Relaxed structures from a DFT study of hexafluorobutadiene adsorbed on bare CoSi2(111), ending in a Si-Co-Si trilayer

They can include metastable forms and reference structures, such as a clean host or a free molecule. Learned potentials proposed many of the starting structures, and made any amorphous part.

A slab (C4Co27F6Si54), relaxed in r2SCAN+rVV10 with the first 27 atoms held:
91
Lattice="11.2586 0 0 -5.6293 9.7502 0 0 0 29" pbc="T T F"
Si 0 0 5
Si 3.753 0 5
Si 7.506 0 5
Si -1.876 3.25 5
Si 1.876 3.25 5
Si 5.629 3.25 5
Si -3.753 6.5 5
Si 0 6.5 5
Si 3.753 6.5 5
Co 0 2.167 5.766
Co 3.753 2.167 5.766
Co 7.506 2.167 5.766
Co -1.876 5.417 5.766
Co 1.876 5.417 5.766
Co 5.629 5.417 5.766
Co -3.753 8.667 5.766
Co 0 8.667 5.766
Co 3.753 8.667 5.766
Si 1.876 1.083 6.532
Si 5.629 1.083 6.532
Si 9.382 1.083 6.532
Si 0 4.333 6.532
Si 3.753 4.333 6.532
Si 7.506 4.333 6.532
Si -1.876 7.583 6.532
Si 1.876 7.583 6.532
Si 5.629 7.583 6.532
Si 0.005 2.146 8.05
Si 3.728 2.13 8.042
Si 7.518 2.154 8.049
Si -1.873 5.429 8.025
Si 1.903 5.404 8.028
Si 5.642 5.455 8.04
Si -3.734 8.653 8.035
Si -0.007 8.654 8.027
Si 3.771 8.673 8.052
Co 5.617 1.075 8.811
Co 0.023 4.332 8.815
Co 3.783 4.314 8.8
Co 7.499 4.344 8.807
Co -1.86 7.572 8.835
Co 1.89 7.566 8.822
Co 1.845 1.046 8.907
Co 5.645 7.625 8.902
Co 9.407 1.072 9.016
Si 1.9 3.25 9.534
Si -1.871 3.308 9.482
Si 3.767 6.478 9.543
Si 1.836 9.717 9.508
Si 5.646 3.235 9.594
Si -3.735 6.496 9.623
Si 0.014 6.49 9.609
Si -1.866 9.73 9.626
Si -5.602 9.727 9.793
Si 5.642 1.056 11.091
Si 0.05 4.34 11.101
Si 3.813 4.287 11.081
Si 7.522 4.319 11.087
Si -1.818 7.539 11.104
Si 1.885 7.522 11.108
Si 1.883 1.008 11.233
Si 5.683 7.594 11.226
Si 9.537 0.971 11.379
Co -1.849 3.209 11.716
Co 1.938 3.216 11.79
Co 3.8 6.441 11.799
Co 1.906 9.724 11.751
Co 5.665 3.218 11.902
Co -3.714 6.448 11.918
Co 0.046 6.459 11.935
Co -1.824 9.724 11.921
Si 7.52 2.147 12.425
Co -5.518 9.669 12.398
Si 3.805 2.147 12.53
Si 0.056 2.281 12.542
Si -1.844 5.364 12.507
Si 1.935 5.367 12.487
Si 5.663 5.365 12.532
Si 0.042 8.639 12.523
Si -3.559 8.541 12.569
Si 3.67 8.536 12.557
C 0.384 0.581 14.427
C -0.089 2.034 14.445
C 5.324 9.101 14.435
C 3.835 8.752 14.464
F 1.658 0.506 14.878
F 9.915 2.171 14.944
F 6.055 8.06 14.895
F 3.073 9.731 15.01
F 0.733 2.77 15.232
F 3.65 7.641 15.218

A slab (C4Co27F6Si54), relaxed in r2SCAN+rVV10 with the first 27 atoms held:
91
Lattice="11.2586 0 0 -5.6293 9.7502 0 0 0 29" pbc="T T F"
Si 0 0 5
Si 3.753 0 5
Si 7.506 0 5
Si -1.876 3.25 5
Si 1.876 3.25 5
Si 5.629 3.25 5
Si -3.753 6.5 5
Si 0 6.5 5
Si 3.753 6.5 5
Co 0 2.167 5.766
Co 3.753 2.167 5.766
Co 7.506 2.167 5.766
Co -1.876 5.417 5.766
Co 1.876 5.417 5.766
Co 5.629 5.417 5.766
Co -3.753 8.667 5.766
Co 0 8.667 5.766
Co 3.753 8.667 5.766
Si 1.876 1.083 6.532
Si 5.629 1.083 6.532
Si 9.382 1.083 6.532
Si 0 4.333 6.532
Si 3.753 4.333 6.532
Si 7.506 4.333 6.532
Si -1.876 7.583 6.532
Si 1.876 7.583 6.532
Si 5.629 7.583 6.532
Si 0.005 2.172 8.038
Si 3.758 2.175 8.049
Si -1.882 5.402 8.04
Si 1.9 5.408 8.038
Si 5.628 5.418 8.048
Si -3.753 8.665 8.036
Si 0.013 8.671 8.04
Si 3.754 8.66 8.036
Si 7.503 2.168 8.06
Co 1.869 1.085 8.837
Co 9.393 1.078 8.84
Co 0.009 4.338 8.818
Co -1.86 7.569 8.809
Co 1.882 7.575 8.822
Co 5.628 7.592 8.837
Co 5.632 1.09 8.89
Co 3.777 4.325 8.871
Co 7.494 4.325 8.883
Si -1.861 3.244 9.532
Si -3.751 6.511 9.531
Si -1.891 9.737 9.5
Si 1.894 9.739 9.538
Si 0 0.004 9.618
Si 1.878 3.253 9.57
Si 0.014 6.495 9.598
Si 3.758 6.502 9.591
Si 5.634 3.247 9.704
Si 1.871 1.09 11.133
Si 0.02 4.348 11.098
Si -1.836 7.559 11.081
Si 1.885 7.566 11.1
Si 5.628 7.615 11.122
Si 9.384 1.087 11.15
Si 5.634 1.155 11.235
Si 3.78 4.337 11.174
Si 7.442 4.322 11.219
Co -1.863 9.717 11.74
Co -1.883 3.275 11.788
Co 1.88 3.268 11.843
Co -3.721 6.529 11.783
Co 1.865 9.748 11.796
Co 0 0.018 11.937
Co 0.019 6.491 11.913
Co 3.754 6.51 11.874
Co 5.605 3.263 12.106
Si -0.006 2.206 12.488
Si -1.86 5.43 12.463
Si 1.888 5.423 12.538
Si 0.008 8.645 12.452
Si -3.735 8.671 12.455
Si 3.737 8.667 12.51
Si 3.686 2.1 12.557
Si 7.549 2.154 12.635
Si 5.651 5.551 12.569
C 5.347 3.648 14.055
F 7.791 1.969 14.207
C 5.96 4.959 14.4
C 3.726 1.849 14.492
F 7.293 4.858 14.712
F 4.305 0.659 14.884
C 4.55 3.005 14.925
F 2.495 1.866 15.075
F 5.383 5.66 15.403
F 4.416 3.348 16.207

A slab (C4Co27F6Si54), relaxed in rev-vdW-DF2 with the first 27 atoms held:
91
Lattice="11.3464 0 0 -5.6732 9.8263 0 0 0 29.2262" pbc="T T F"
Si 0 0 5.039
Si 3.782 0 5.039
Si 7.564 0 5.039
Si -1.891 3.275 5.039
Si 1.891 3.275 5.039
Si 5.673 3.275 5.039
Si -3.782 6.551 5.039
Si 0 6.551 5.039
Si 3.782 6.551 5.039
Co 0 2.184 5.811
Co 3.782 2.184 5.811
Co 7.565 2.184 5.811
Co -1.891 5.459 5.811
Co 1.891 5.459 5.811
Co 5.673 5.459 5.811
Co -3.782 8.735 5.811
Co 0 8.735 5.811
Co 3.782 8.735 5.811
Si 1.891 1.091 6.583
Si 5.673 1.091 6.583
Si 9.455 1.091 6.583
Si 0 4.367 6.583
Si 3.782 4.367 6.583
Si 7.564 4.367 6.583
Si -1.891 7.642 6.583
Si 1.891 7.642 6.583
Si 5.673 7.642 6.583
Si -0.004 2.191 8.092
Si 3.775 2.193 8.105
Si 7.587 2.192 8.113
Si -1.884 5.447 8.093
Si 1.89 5.454 8.109
Si 5.687 5.465 8.105
Si -3.797 8.721 8.102
Si 0.008 8.718 8.106
Si 3.799 8.736 8.106
Co 1.871 1.092 8.904
Co 5.678 1.09 8.932
Co 9.479 1.097 8.91
Co -0.006 4.359 8.892
Co 3.789 4.374 8.932
Co 7.586 4.377 8.911
Co -1.895 7.619 8.906
Co 1.906 7.637 8.934
Co 5.674 7.636 8.932
Si 7.59 0.002 9.643
Si 5.693 3.289 9.645
Si -1.905 9.814 9.55
Si -1.881 3.274 9.723
Si 1.886 3.276 9.655
Si 0.004 6.538 9.658
Si 7.562 6.547 9.731
Si 3.796 6.552 9.742
Si 5.674 9.816 9.729
Si 1.869 1.103 11.228
Si 9.501 1.104 11.218
Si 0.002 4.358 11.194
Si 7.608 4.385 11.218
Si -1.882 7.6 11.231
Si 5.684 7.636 11.241
Si 5.703 1.098 11.291
Si 3.796 4.379 11.265
Si 1.918 7.63 11.267
Co -1.896 9.813 11.788
Co 7.605 0.005 11.922
Co 1.889 3.281 11.94
Co 5.707 3.295 11.925
Co 0.012 6.531 11.944
Co -1.859 3.284 12.049
Co 0.015 0.003 12.06
Co -3.763 6.548 12.063
Co 3.798 6.55 12.077
Si 3.794 2.164 12.632
Si 7.596 2.195 12.621
Si -3.76 8.741 12.636
Si -0.004 8.743 12.633
Si 0.021 2.191 12.72
Si 1.886 5.449 12.678
Si -1.868 5.462 12.723
Si 5.696 5.454 12.708
Si 3.795 8.747 12.704
C 3.847 1.959 14.616
C -0.156 8.895 14.617
F 2.909 1.029 15.006
F -1.43 8.547 15.006
C 5.895 0.433 15.138
C 5.218 1.604 15.138
F 3.475 3.156 15.187
F 0.695 7.975 15.189
F 7.171 0.484 15.567
F 5.898 2.685 15.569

A slab (C4Co27F6Si54), relaxed in vdW-DF2 with the first 27 atoms held:
91
Lattice="11.6053 0 0 -5.8027 10.0505 0 0 0 29.8932" pbc="T T F"
Si 0 0 5.154
Si 3.869 0 5.154
Si 7.737 0 5.154
Si -1.934 3.35 5.154
Si 1.934 3.35 5.154
Si 5.802 3.35 5.154
Si -3.869 6.7 5.154
Si 0 6.7 5.154
Si 3.869 6.7 5.154
Co 0 2.234 5.944
Co 3.869 2.234 5.944
Co 7.737 2.234 5.944
Co -1.934 5.584 5.944
Co 1.934 5.584 5.944
Co 5.802 5.584 5.944
Co -3.869 8.934 5.944
Co 0 8.934 5.944
Co 3.869 8.934 5.944
Si 1.934 1.116 6.733
Si 5.802 1.116 6.733
Si 9.671 1.116 6.733
Si 0 4.466 6.733
Si 3.869 4.466 6.733
Si 7.737 4.466 6.733
Si -1.934 7.817 6.733
Si 1.934 7.817 6.733
Si 5.802 7.817 6.733
Si -0.005 2.246 8.268
Si 3.856 2.244 8.291
Si 7.767 2.244 8.298
Si -1.922 5.568 8.269
Si 1.926 5.573 8.292
Si 5.824 5.586 8.289
Si -3.884 8.918 8.284
Si 0.01 8.909 8.292
Si 3.888 8.938 8.289
Co 1.905 1.116 9.11
Co 5.81 1.115 9.136
Co 9.703 1.127 9.117
Co -0.011 4.455 9.093
Co 3.873 4.476 9.143
Co 7.77 4.476 9.118
Co -1.941 7.787 9.116
Co 1.952 7.806 9.145
Co 5.804 7.807 9.142
Si -1.951 10.04 9.719
Si 7.769 0.002 9.844
Si 5.825 3.367 9.847
Si 1.924 3.349 9.869
Si 0.002 6.681 9.877
Si -1.919 3.348 9.967
Si 3.886 6.701 9.982
Si 7.734 6.691 9.97
Si 5.8 10.036 9.968
Si 1.902 1.121 11.506
Si 9.724 1.127 11.484
Si 0.01 4.453 11.454
Si 3.889 4.486 11.547
Si 7.79 4.48 11.483
Si -1.928 7.753 11.514
Si 1.976 7.792 11.55
Si 5.816 7.805 11.508
Si 5.839 1.119 11.589
Co -1.942 10.026 11.996
Co 1.94 3.35 12.199
Co 5.842 3.364 12.173
Co 0.019 6.675 12.208
Co 1.981 10.049 12.17
Co -1.888 3.359 12.343
Co -5.789 10.048 12.349
Co -3.849 6.686 12.352
Co 3.894 6.697 12.369
Si 3.885 2.202 12.903
Si 7.781 2.245 12.923
Si -3.854 8.929 12.947
Si -0.005 8.94 12.906
Si 0.03 2.233 13.041
Si -1.909 5.588 13.047
Si 1.935 5.57 12.999
Si 5.826 5.569 13.033
Si 3.879 8.942 13.029
C 3.944 1.968 14.901
C -0.177 9.114 14.903
F 2.972 1.025 15.283
F -1.479 8.743 15.287
C 5.974 0.425 15.474
C 5.297 1.593 15.474
F 3.55 3.18 15.49
F 0.677 8.17 15.496
F 7.262 0.473 15.941
F 5.979 2.687 15.94

A slab (C4Co27F6Si54), relaxed in rev-vdW-DF2 with the first 27 atoms held:
91
Lattice="11.3464 0 0 -5.6732 9.8263 0 0 0 29.2262" pbc="T T F"
Si 0 0 5.039
Si 3.782 0 5.039
Si 7.564 0 5.039
Si -1.891 3.275 5.039
Si 1.891 3.275 5.039
Si 5.673 3.275 5.039
Si -3.782 6.551 5.039
Si 0 6.551 5.039
Si 3.782 6.551 5.039
Co 0 2.184 5.811
Co 3.782 2.184 5.811
Co 7.565 2.184 5.811
Co -1.891 5.459 5.811
Co 1.891 5.459 5.811
Co 5.673 5.459 5.811
Co -3.782 8.735 5.811
Co 0 8.735 5.811
Co 3.782 8.735 5.811
Si 1.891 1.091 6.583
Si 5.673 1.091 6.583
Si 9.455 1.091 6.583
Si 0 4.367 6.583
Si 3.782 4.367 6.583
Si 7.564 4.367 6.583
Si -1.891 7.642 6.583
Si 1.891 7.642 6.583
Si 5.673 7.642 6.583
Si 0.002 2.19 8.1
Si 3.786 2.192 8.112
Si 7.565 2.184 8.123
Si -1.898 5.436 8.102
Si 1.916 5.447 8.102
Si 5.672 5.46 8.11
Si -3.778 8.729 8.099
Si 0.018 8.741 8.103
Si 3.782 8.729 8.098
Co 1.882 1.092 8.907
Co 9.468 1.086 8.913
Co 0.007 4.372 8.891
Co 3.81 4.357 8.948
Co -1.865 7.622 8.878
Co 1.895 7.633 8.894
Co 5.672 7.654 8.907
Co 5.677 1.102 8.955
Co 7.549 4.356 8.951
Si -1.878 3.27 9.63
Si -3.777 6.56 9.603
Si -1.902 9.812 9.569
Si 1.908 9.817 9.626
Si 0 0.005 9.707
Si 1.891 3.276 9.651
Si 0.02 6.54 9.69
Si 3.788 6.554 9.667
Si 5.681 3.269 9.795
Si 1.887 1.09 11.223
Si 9.465 1.091 11.242
Si 0.024 4.372 11.193
Si -1.835 7.605 11.172
Si 1.906 7.62 11.194
Si 5.68 7.678 11.21
Si 5.686 1.154 11.314
Si 7.509 4.348 11.302
Si 3.821 4.363 11.273
Co -1.872 9.782 11.82
Co -1.896 3.294 11.905
Co 1.906 3.284 11.937
Co -3.74 6.577 11.867
Co 1.885 9.819 11.9
Co 0.007 0.013 12.047
Co 0.029 6.532 12.027
Co 3.794 6.556 11.961
Co 5.66 3.273 12.217
Si 0.001 2.218 12.64
Si -1.873 5.465 12.609
Si -3.757 8.733 12.591
Si 0.013 8.71 12.59
Si 3.722 2.098 12.668
Si 1.914 5.455 12.67
Si 5.712 5.592 12.666
Si 3.773 8.731 12.652
Si 7.618 2.159 12.773
C 5.375 3.669 14.172
F 7.851 1.958 14.363
C 5.981 4.99 14.506
C 3.771 1.845 14.611
F 7.321 4.899 14.847
F 4.367 0.648 14.998
C 4.586 3.011 15.046
F 2.527 1.844 15.194
F 5.381 5.715 15.496
F 4.451 3.357 16.34

A slab (C4Co27F6Si54), relaxed in vdW-DF2 with the first 27 atoms held:
91
Lattice="11.6053 0 0 -5.8027 10.0505 0 0 0 29.8932" pbc="T T F"
Si 0 0 5.154
Si 3.869 0 5.154
Si 7.737 0 5.154
Si -1.934 3.35 5.154
Si 1.934 3.35 5.154
Si 5.802 3.35 5.154
Si -3.869 6.7 5.154
Si 0 6.7 5.154
Si 3.869 6.7 5.154
Co 0 2.234 5.944
Co 3.869 2.234 5.944
Co 7.737 2.234 5.944
Co -1.934 5.584 5.944
Co 1.934 5.584 5.944
Co 5.802 5.584 5.944
Co -3.869 8.934 5.944
Co 0 8.934 5.944
Co 3.869 8.934 5.944
Si 1.934 1.116 6.733
Si 5.802 1.116 6.733
Si 9.671 1.116 6.733
Si 0 4.466 6.733
Si 3.869 4.466 6.733
Si 7.737 4.466 6.733
Si -1.934 7.817 6.733
Si 1.934 7.817 6.733
Si 5.802 7.817 6.733
Si 3.871 2.239 8.302
Si 7.743 2.232 8.314
Si 0.005 2.251 8.281
Si -1.948 5.552 8.283
Si 1.967 5.567 8.282
Si 5.803 5.594 8.297
Si -3.853 8.921 8.281
Si 0.022 8.943 8.283
Si 3.864 8.923 8.28
Co 1.919 1.114 9.11
Co 9.695 1.108 9.11
Co 0.01 4.483 9.092
Co -1.894 7.785 9.076
Co 1.934 7.797 9.096
Co 5.804 7.837 9.113
Co 5.809 1.125 9.183
Co 3.904 4.455 9.158
Co 7.716 4.452 9.173
Si -1.91 3.339 9.826
Si -3.861 6.716 9.807
Si -1.955 10.028 9.759
Si 1.969 10.034 9.812
Si -0.002 0.009 9.937
Si 1.929 3.349 9.856
Si 0.025 6.688 9.939
Si 3.877 6.709 9.88
Si 5.809 3.342 10.046
Si -1.853 7.768 11.435
Si 1.92 1.108 11.496
Si 9.686 1.12 11.507
Si 0.024 4.475 11.458
Si 3.906 4.478 11.546
Si 1.949 7.794 11.459
Si 5.815 7.882 11.479
Si 5.799 1.209 11.631
Si 7.65 4.463 11.599
Co 7.713 0.001 12.126
Co -1.956 3.387 12.144
Co -3.817 6.749 12.117
Co -1.915 9.995 12.054
Co 1.952 3.358 12.183
Co 3.89 6.719 12.22
Co -0.001 0.03 12.333
Co 0.042 6.675 12.337
Co 5.762 3.364 12.518
Si -0.016 2.287 12.949
Si -1.917 5.603 12.923
Si -3.854 8.947 12.914
Si 0.009 8.903 12.898
Si 3.789 2.125 12.954
Si 7.792 2.213 13.032
Si 1.971 5.58 12.985
Si 5.858 5.758 12.959
Si 3.846 8.947 12.959
C 5.455 3.787 14.521
F 8.02 2.003 14.638
C 6.05 5.121 14.808
C 3.861 1.94 14.915
F 7.413 5.035 15.194
F 4.475 0.722 15.323
C 4.661 3.116 15.372
F 2.592 1.92 15.505
F 5.428 5.884 15.796
F 4.48 3.463 16.686
